Relaxed structures: La0.5Bi0.5InO3/BaTiO3 on KTaO3(001)

Each layer is strained to the substrate's lattice, and an alloy is one ordered cell. In a superlattice, the layers' middles were held while the interfaces relaxed.

Bulk La0.5Bi0.5InO3, strained in its (001) plane, started from a⁻a⁻c⁻ tilts (La0.5Bi0.5InO3), relaxed in r2SCAN:
{"group": "Pmma", "cell": {"a": 8.635, "b": 5.643, "c": 5.643}, "sites": [["Bi", "2e", 0.25, 0, 0.0383], ["In", "2b", 0, 0.5, 0], ["In", "2c", 0, 0, 0.5], ["La", "2f", 0.25, 0.5, 0.4844], ["O", "2e", 0.25, 0, 0.6197], ["O", "2f", 0.25, 0.5, 0.8881], ["O", "8l", 0.0753, 0.2488, 0.2497]]}

A superlattice of the two layers (11 Ba, 6 Bi, 13 In, 7 La, 72 O and 11 Ti atoms), relaxed in r2SCAN:
120
Lattice="5.643 0 0 0 5.643 0 0 0 49.743" pbc="T T T"
O 4.588 4.031 0.004
O 0.09 0.004 1.926
Ba 0.002 2.809 2.013
Ba 2.818 5.633 1.999
O 2.752 2.789 2.073
Ti 0.014 0.081 4
O 1.403 1.332 4.022
O 4.269 1.345 3.972
Ti 2.814 2.91 3.982
O 1.411 4.17 4.019
O 4.214 4.182 3.97
Ba 2.826 0.01 6.006
O 2.83 2.803 6.015
Ba 5.641 2.831 6.007
O 5.635 5.626 5.996
Ti 0 0 7.994
O 1.411 1.411 7.994
O 4.232 1.411 7.994
Ti 2.821 2.821 7.994
O 1.411 4.232 7.994
O 4.232 4.232 7.994
O 0 0 9.992
Ba 2.822 0 9.992
Ba 0 2.821 9.992
O 2.821 2.822 9.992
Ti 0 0 11.991
O 1.411 1.411 11.991
O 4.232 1.411 11.991
Ti 2.821 2.821 11.991
O 1.411 4.232 11.991
O 4.232 4.232 11.991
O 0 0 13.989
Ba 2.821 0 13.989
Ba 0 2.822 13.989
O 2.822 2.821 13.989
Ti 0.096 0.003 15.993
O 1.349 1.394 15.992
O 4.175 1.433 16.007
Ti 2.911 2.828 15.989
O 1.355 4.249 15.979
O 4.173 4.211 16.002
Ba 2.827 0.02 17.974
Ba 0.013 2.843 17.988
O 2.761 2.822 17.993
O 0.007 5.612 17.987
O 4.243 1.382 19.901
Ti 5.623 0.105 20.008
Ti 2.836 2.924 20.002
O 4.163 4.231 19.993
O 1.414 1.322 20.079
O 1.44 4.214 20.111
O 5.37 0.007 21.912
O 2.94 2.618 21.899
La 2.883 0.127 21.952
Ba 0.022 2.897 22.026
O 1.819 4.595 23.63
O 0.973 1.823 24.099
In 2.806 2.797 24.154
In 0.063 5.6 24.177
O 3.814 0.958 24.254
O 4.558 3.889 24.615
Bi 0.056 2.543 26.169
La 2.947 5.409 26.245
O 0.576 0.184 26.304
O 2.174 3.052 26.281
O 4.515 3.96 27.73
O 3.815 1.036 27.975
In 2.861 2.839 28.413
In 5.624 5.626 28.417
O 1.752 4.552 28.874
O 1.076 1.736 28.963
La 2.754 0.247 30.524
O 3.532 2.636 30.53
Bi 0.104 3.034 30.513
O 5.054 5.438 30.539
O 1.078 1.735 32.06
O 1.792 4.587 32.237
In 0 0 32.66
In 2.821 2.821 32.66
O 3.851 1.056 33.082
O 4.565 3.908 33.26
O 0.579 0.207 34.795
Bi 5.564 2.61 34.795
O 2.121 3.005 34.795
La 2.885 5.4 34.795
O 4.565 3.908 36.331
O 3.851 1.056 36.508
In 0 0 36.931
In 2.821 2.821 36.931
O 1.792 4.587 37.353
O 1.078 1.735 37.531
La 2.758 0.243 39.066
O 3.522 2.638 39.066
Bi 0.079 3.033 39.066
O 5.064 5.436 39.066
O 1.082 1.741 40.597
O 1.794 4.597 40.783
In 5.642 0.012 41.197
In 2.82 2.83 41.194
O 3.857 1.075 41.638
O 4.559 3.924 41.814
O 0.58 0.223 43.322
Bi 5.55 2.638 43.346
O 2.109 3.02 43.322
La 2.885 5.414 43.342
O 4.56 3.922 44.897
O 3.829 1.045 45.092
In 0.016 0.04 45.444
In 2.774 2.825 45.441
O 1.789 4.612 45.87
O 1.09 1.733 46.107
O 3.433 2.723 47.531
La 2.739 0.245 47.573
O 5.181 5.43 47.612
Bi 5.61 3.128 47.705
O 1.147 1.551 49.312
O 1.595 4.549 49.345
In 2.827 2.864 49.637
Ti 5.566 0.035 49.657
O 4.071 1.113 49.728
